Relaxed structures from a DFT study of these cases:
- Ir (Fm-3m)
- pseudomorphic Ir on Rh(110)

They can include metastable forms and reference structures, such as a clean host or a free molecule. Learned potentials proposed many of the starting structures, and made any amorphous part.

Whole layers (IrRh11, net moment 2.3 μB), relaxed in r2SCAN+rVV10 with the first 3 atoms held:
12
Lattice="2.6787 0 0 0 3.7882 0 0 0 35.4" pbc="T T F"
Rh 0 0 2
Rh 1.339 1.894 3.339
Rh 0 0 4.679
Rh 1.339 1.894 6.028
Rh 0 0 7.353
Rh 1.339 1.894 8.685
Rh 0 0 10.035
Rh 1.339 1.894 11.386
Rh 0 0 12.693
Rh 1.339 1.894 14.033
Rh 0 0 15.48
Ir 1.339 1.894 16.617

Whole layers (IrRh11), relaxed in PBEsol with the first 3 atoms held:
12
Lattice="2.673 0 0 0 3.7802 0 0 0 35.3253" pbc="T T F"
Rh 0 0 1.996
Rh 1.337 1.89 3.332
Rh 0 0 4.669
Rh 1.337 1.89 6.011
Rh 0 0 7.331
Rh 1.337 1.89 8.662
Rh 0 0 10.008
Rh 1.337 1.89 11.357
Rh 0 0 12.667
Rh 1.337 1.89 13.996
Rh 0 0 15.44
Ir 1.337 1.89 16.573

Whole layers (IrRh11), relaxed in rev-vdW-DF2 with the first 3 atoms held:
12
Lattice="2.6953 0 0 0 3.8117 0 0 0 35.6195" pbc="T T F"
Rh 0 0 2.012
Rh 1.348 1.906 3.36
Rh 0 0 4.708
Rh 1.348 1.906 6.063
Rh 0 0 7.393
Rh 1.348 1.906 8.734
Rh 0 0 10.092
Rh 1.348 1.906 11.452
Rh 0 0 12.771
Rh 1.348 1.906 14.113
Rh 0 0 15.57
Ir 1.348 1.906 16.713

Whole layers (IrRh11), relaxed in RPBE with the first 3 atoms held:
12
Lattice="2.725 0 0 0 3.8538 0 0 0 36.0131" pbc="T T F"
Rh 0 0 2.035
Rh 1.363 1.927 3.397
Rh 0 0 4.76
Rh 1.363 1.927 6.13
Rh 0 0 7.474
Rh 1.363 1.927 8.827
Rh 0 0 10.201
Rh 1.363 1.927 11.577
Rh 0 0 12.907
Rh 1.363 1.927 14.263
Rh 0 0 15.757
Ir 1.363 1.927 16.881

Whole layers (Ir2Rh11), relaxed in PBEsol with the first 3 atoms held:
13
Lattice="2.673 0 0 0 3.7802 0 0 0 35.3253" pbc="T T F"
Rh 0 0 1.996
Rh 1.337 1.89 3.332
Rh 0 0 4.669
Rh 1.336 1.89 6.015
Rh 2.673 0 7.319
Rh 1.336 1.89 8.673
Rh 2.672 0 10.006
Rh 1.336 1.89 11.338
Rh 2.672 0 12.698
Rh 1.336 1.89 14.001
Rh 2.673 0 15.327
Ir 1.336 1.89 16.779
Ir 0 0 17.929

Whole layers (Ir2Rh11), relaxed in rev-vdW-DF2 with the first 3 atoms held:
13
Lattice="2.6953 0 0 0 3.8117 0 0 0 35.6195" pbc="T T F"
Rh 0 0 2.012
Rh 1.348 1.906 3.36
Rh 0 0 4.708
Rh 1.347 1.906 6.067
Rh 2.695 0 7.38
Rh 1.347 1.906 8.746
Rh 2.694 0 10.09
Rh 1.346 1.906 11.432
Rh 2.694 0 12.804
Rh 1.346 1.906 14.117
Rh 2.694 0 15.453
Ir 1.346 1.906 16.922
Ir 2.694 0 18.078

Whole layers (Ir2Rh11), relaxed in RPBE with the first 3 atoms held:
13
Lattice="2.725 0 0 0 3.8538 0 0 0 36.0131" pbc="T T F"
Rh 0 0 2.035
Rh 1.363 1.927 3.397
Rh 0 0 4.76
Rh 1.363 1.927 6.136
Rh 0 0 7.461
Rh 1.363 1.927 8.843
Rh 0 0 10.201
Rh 1.363 1.927 11.558
Rh 0 0 12.948
Rh 1.363 1.927 14.273
Rh 0.001 0 15.622
Ir 1.364 1.927 17.123
Ir 0.002 0 18.258

Whole layers (Ir2Rh11, net moment 1.2 μB), relaxed in r2SCAN+rVV10 with the first 3 atoms held:
13
Lattice="2.6787 0 0 0 3.7882 0 0 0 35.4" pbc="T T F"
Rh 0 0 2
Rh 1.339 1.894 3.339
Rh 0 0 4.679
Rh 1.34 1.894 6.032
Rh 0.001 0 7.337
Rh 1.34 1.894 8.696
Rh 0.001 0 10.031
Rh 1.341 1.894 11.363
Rh 0.002 0 12.729
Rh 1.341 1.894 14.032
Rh 0.002 0 15.361
Ir 1.342 1.894 16.824
Ir 0.002 0 17.968

Whole layers (Ir2Rh11, net moment 1.3 μB), relaxed in r2SCAN+rVV10 with the first 3 atoms held:
13
Lattice="2.6787 0 0 0 3.7882 0 0 0 35.4" pbc="T T F"
Rh 0 0 2
Rh 1.339 1.894 3.339
Rh 0 0 4.679
Rh 1.339 1.894 6.033
Rh 0 0 7.343
Rh 1.339 1.894 8.689
Rh 0 0 10.04
Rh 1.339 1.894 11.358
Rh 0 0 12.708
Rh 1.339 1.894 14.029
Rh 0 0 15.398
Ir 1.339 1.894 16.711
Ir 1.339 0 18.254

Whole layers (Ir2Rh11, net moment 1.4 μB), relaxed in r2SCAN+rVV10 with the first 3 atoms held:
13
Lattice="2.6787 0 0 0 3.7882 0 0 0 35.4" pbc="T T F"
Rh 0 0 2
Rh 1.339 1.894 3.339
Rh 0 0 4.679
Rh 1.339 1.894 6.035
Rh 0 0 7.338
Rh 1.339 1.894 8.698
Rh 0 0 10.032
Rh 1.339 1.894 11.35
Rh 0 0 12.71
Rh 1.339 1.894 14.049
Rh 0 0 15.311
Ir 0 1.894 17.109
Ir 1.339 0 18.079

Whole layers (Ir2Rh11, net moment 1.4 μB), relaxed in r2SCAN+rVV10 with the first 3 atoms held:
13
Lattice="2.6787 0 0 0 3.7882 0 0 0 35.4" pbc="T T F"
Rh 0 0 2
Rh 1.339 1.894 3.339
Rh 0 0 4.679
Rh 1.339 1.894 6.035
Rh 0 0 7.342
Rh 1.339 1.894 8.698
Rh 0 0 10.033
Rh 1.339 1.894 11.361
Rh 0 0 12.697
Rh 1.339 1.894 14.064
Rh 0 0 15.311
Ir 0 1.894 17.039
Ir 0 0 18.526

Whole layers (Ir3Rh11), relaxed in PBEsol with the first 3 atoms held:
14
Lattice="2.673 0 0 0 3.7802 0 0 0 35.3253" pbc="T T F"
Rh 0 0 1.996
Rh 1.337 1.89 3.332
Rh 0 0 4.669
Rh 1.335 1.89 6.016
Rh 2.671 0 7.322
Rh 1.333 1.89 8.661
Rh 2.668 0 10.012
Rh 1.331 1.89 11.337
Rh 2.666 0 12.679
Rh 1.328 1.89 14.034
Rh 2.663 0 15.344
Ir 1.326 1.89 16.69
Ir 2.662 0 18.097
Ir 1.325 1.89 19.307

Whole layers (Ir3Rh11), relaxed in rev-vdW-DF2 with the first 3 atoms held:
14
Lattice="2.6953 0 0 0 3.8117 0 0 0 35.6195" pbc="T T F"
Rh 0 0 2.012
Rh 1.348 1.906 3.36
Rh 0 0 4.708
Rh 1.347 1.906 6.068
Rh 2.694 0 7.384
Rh 1.346 1.906 8.734
Rh 2.694 0 10.097
Rh 1.347 1.906 11.432
Rh 0 0 12.784
Rh 1.348 1.906 14.152
Rh 0.002 0 15.471
Ir 1.35 1.906 16.828
Ir 0.003 0 18.246
Ir 1.351 1.906 19.466

Whole layers (Ir3Rh11), relaxed in RPBE with the first 3 atoms held:
14
Lattice="2.725 0 0 0 3.8538 0 0 0 36.0131" pbc="T T F"
Rh 0 0 2.035
Rh 1.363 1.927 3.397
Rh 0 0 4.76
Rh 1.362 1.927 6.136
Rh 2.724 0 7.465
Rh 1.361 1.927 8.829
Rh 2.723 0 10.209
Rh 1.36 1.927 11.556
Rh 2.722 0 12.926
Rh 1.359 1.927 14.31
Rh 2.721 0 15.642
Ir 1.358 1.927 17.008
Ir 2.72 0 18.44
Ir 1.357 1.927 19.651

Whole layers (Ir3Rh11, net moment 1.4 μB), relaxed in r2SCAN+rVV10 with the first 3 atoms held:
14
Lattice="2.6787 0 0 0 3.7882 0 0 0 35.4" pbc="T T F"
Rh 0 0 2
Rh 1.339 1.894 3.339
Rh 0 0 4.679
Rh 1.34 1.894 6.032
Rh 0 0 7.347
Rh 1.34 1.894 8.688
Rh 0.001 0 10.036
Rh 1.34 1.894 11.379
Rh 0.001 0 12.702
Rh 1.341 1.894 14.056
Rh 0.002 0 15.378
Ir 1.341 1.894 16.74
Ir 0.002 0 18.069
Ir 0.002 1.894 19.645

Whole layers (Ir3Rh11, net moment 1.4 μB), relaxed in r2SCAN+rVV10 with the first 3 atoms held:
14
Lattice="2.6787 0 0 0 3.7882 0 0 0 35.4" pbc="T T F"
Rh 0 0 2
Rh 1.339 1.894 3.339
Rh 0 0 4.679
Rh 1.339 1.894 6.033
Rh 0 0 7.347
Rh 1.339 1.894 8.688
Rh 0 0 10.042
Rh 1.339 1.894 11.367
Rh 0 0 12.703
Rh 1.339 1.894 14.039
Rh 0 0 15.422
Ir 1.339 1.894 16.668
Ir 1.339 0 18.428
Ir 1.339 1.894 19.94

Whole layers (Ir3Rh11, net moment 1.2 μB), relaxed in r2SCAN+rVV10 with the first 3 atoms held:
14
Lattice="2.6787 0 0 0 3.7882 0 0 0 35.4" pbc="T T F"
Rh 0 0 2
Rh 1.339 1.894 3.339
Rh 0 0 4.679
Rh 1.34 1.894 6.033
Rh 0.001 0 7.342
Rh 1.341 1.894 8.684
Rh 0.002 0 10.039
Rh 1.341 1.894 11.363
Rh 0.002 0 12.709
Rh 1.342 1.894 14.069
Rh 0.002 0 15.378
Ir 1.342 1.894 16.733
Ir 0.003 0 18.137
Ir 1.342 1.894 19.349

Whole layers (Ir3Rh11, net moment 1.3 μB), relaxed in r2SCAN+rVV10 with the first 3 atoms held:
14
Lattice="2.6787 0 0 0 3.7882 0 0 0 35.4" pbc="T T F"
Rh 0 0 2
Rh 1.339 1.894 3.339
Rh 0 0 4.679
Rh 1.339 1.894 6.034
Rh 0 0 7.341
Rh 1.339 1.894 8.697
Rh 0 0 10.03
Rh 1.339 1.894 11.361
Rh 0 0 12.7
Rh 1.339 1.894 14.054
Rh 0 0 15.316
Ir 0 1.894 16.969
Ir 1.339 0 18.262
Ir 1.339 1.894 19.805

Whole layers (Ir3Rh11, net moment 1.3 μB), relaxed in r2SCAN+rVV10 with the first 3 atoms held:
14
Lattice="2.6787 0 0 0 3.7882 0 0 0 35.4" pbc="T T F"
Rh 0 0 2
Rh 1.339 1.894 3.339
Rh 0 0 4.679
Rh 1.339 1.894 6.034
Rh 0 0 7.341
Rh 1.339 1.894 8.697
Rh 0 0 10.029
Rh 1.339 1.894 11.364
Rh 0 0 12.694
Rh 1.339 1.894 14.062
Rh 0 0 15.312
Ir 0 1.894 16.882
Ir 0 0 18.717
Ir 1.339 1.894 19.688

Whole layers (Ir3Rh11, net moment 1.3 μB), relaxed in r2SCAN+rVV10 with the first 3 atoms held:
14
Lattice="2.6787 0 0 0 3.7882 0 0 0 35.4" pbc="T T F"
Rh 0 0 2
Rh 1.339 1.894 3.339
Rh 0 0 4.679
Rh 1.339 1.894 6.034
Rh 0 0 7.342
Rh 1.339 1.894 8.697
Rh 0 0 10.03
Rh 1.339 1.894 11.358
Rh 0 0 12.694
Rh 1.339 1.894 14.062
Rh 0 0 15.32
Ir 0 1.894 16.936
Ir 0 0 18.744
Ir 0 1.894 20.218

Whole layers (IrRh11, net moment 1.9 μB), relaxed in r2SCAN+rVV10 with the first 3 atoms held:
12
Lattice="2.6787 0 0 0 3.7882 0 0 0 35.4" pbc="T T F"
Rh 0 0 2
Rh 1.339 1.894 3.339
Rh 0 0 4.679
Rh 1.339 1.894 6.032
Rh 0 0 7.351
Rh 1.339 1.894 8.689
Rh 0 0 10.042
Rh 1.339 1.894 11.38
Rh 0 0 12.692
Rh 1.339 1.894 14.057
Ir 0 0 15.422
Rh 1.339 1.894 16.641

Whole layers (IrRh11), relaxed in PBEsol with the first 3 atoms held:
12
Lattice="2.673 0 0 0 3.7802 0 0 0 35.3253" pbc="T T F"
Rh 0 0 1.996
Rh 1.337 1.89 3.332
Rh 0 0 4.669
Rh 1.337 1.89 6.014
Rh 0 0 7.329
Rh 1.337 1.89 8.665
Rh 0 0 10.013
Rh 1.337 1.89 11.351
Rh 0 0 12.664
Rh 1.337 1.89 14.015
Ir 0 0 15.386
Rh 1.337 1.89 16.595

Whole layers (IrRh11), relaxed in rev-vdW-DF2 with the first 3 atoms held:
12
Lattice="2.6953 0 0 0 3.8117 0 0 0 35.6195" pbc="T T F"
Rh 0 0 2.012
Rh 1.348 1.906 3.36
Rh 0 0 4.708
Rh 1.348 1.906 6.066
Rh 0 0 7.391
Rh 1.348 1.906 8.738
Rh 0 0 10.098
Rh 1.348 1.906 11.447
Rh 0 0 12.77
Rh 1.348 1.906 14.134
Ir 0 0 15.515
Rh 1.348 1.906 16.738

Whole layers (IrRh11), relaxed in RPBE with the first 3 atoms held:
12
Lattice="2.725 0 0 0 3.8538 0 0 0 36.0131" pbc="T T F"
Rh 0 0 2.035
Rh 1.363 1.927 3.397
Rh 0 0 4.76
Rh 1.363 1.927 6.135
Rh 0 0 7.473
Rh 1.363 1.927 8.834
Rh 0 0 10.212
Rh 1.363 1.927 11.573
Rh 0 0 12.909
Rh 1.363 1.927 14.294
Ir 0 0 15.681
Rh 1.363 1.927 16.911
